Relaxed crystal structures

Sr2MnAs2 (Ibam), relaxed in r2SCAN:
{"group": "Ibam", "cell": {"a": 6.769, "b": 12.835, "c": 6.286}, "sites": [["Sr", "8j", 0.1843, 0.3577, 0], ["Mn", "4a", 0, 0, 0.25], ["As", "8j", 0.2136, 0.1113, 0]]}

Ca2CrAs2 (Ibam), relaxed in r2SCAN:
{"group": "Ibam", "cell": {"a": 6.894, "b": 11.855, "c": 5.93}, "sites": [["Ca", "8j", 0.1701, 0.3588, 0], ["Cr", "4a", 0, 0, 0.25], ["As", "8j", 0.2315, 0.1111, 0]]}

Ca2TcAs2 (Ibam), relaxed in r2SCAN:
{"group": "Ibam", "cell": {"a": 6.653, "b": 12.144, "c": 5.977}, "sites": [["Ca", "8j", 0.1792, 0.3598, 0], ["Tc", "4a", 0, 0, 0.25], ["As", "8j", 0.223, 0.1134, 0]]}

Y2MnSi2 (Ibam), relaxed in r2SCAN:
{"group": "Ibam", "cell": {"a": 6.33, "b": 12.012, "c": 5.885}, "sites": [["Y", "8j", 0.1941, 0.3585, 0], ["Mn", "4a", 0, 0, 0.25], ["Si", "8j", 0.2272, 0.1134, 0]]}

Mg2MnAs2 (Ibam), relaxed in r2SCAN:
{"group": "Ibam", "cell": {"a": 6.391, "b": 11.055, "c": 5.557}, "sites": [["Mg", "8j", 0.1613, 0.3648, 0], ["Mn", "4a", 0, 0, 0.25], ["As", "8j", 0.2425, 0.1251, 0]]}
